Relaxed crystal structures

CsCdAs (P63/mmc), relaxed in r2SCAN:
{"group": "P6_3/mmc", "cell": {"a": 4.576, "c": 11.656}, "sites": [["Cs", "2a", 0, 0, 0], ["Cd", "2d", "1/3", "2/3", 0.75], ["As", "2c", "1/3", "2/3", 0.25]]}

LiCdAs (F-43m), relaxed in r2SCANh:
{"group": "F-43m", "cell": {"a": 6.268}, "sites": [["Li", "4a", 0, 0, 0], ["Cd", "4b", 0.5, 0.5, 0.5], ["As", "4c", 0.25, 0.25, 0.25]]}

LiCdP (F-43m), relaxed in r2SCANh:
{"group": "F-43m", "cell": {"a": 6.083}, "sites": [["Li", "4a", 0, 0, 0], ["Cd", "4b", 0.5, 0.5, 0.5], ["P", "4c", 0.25, 0.25, 0.25]]}
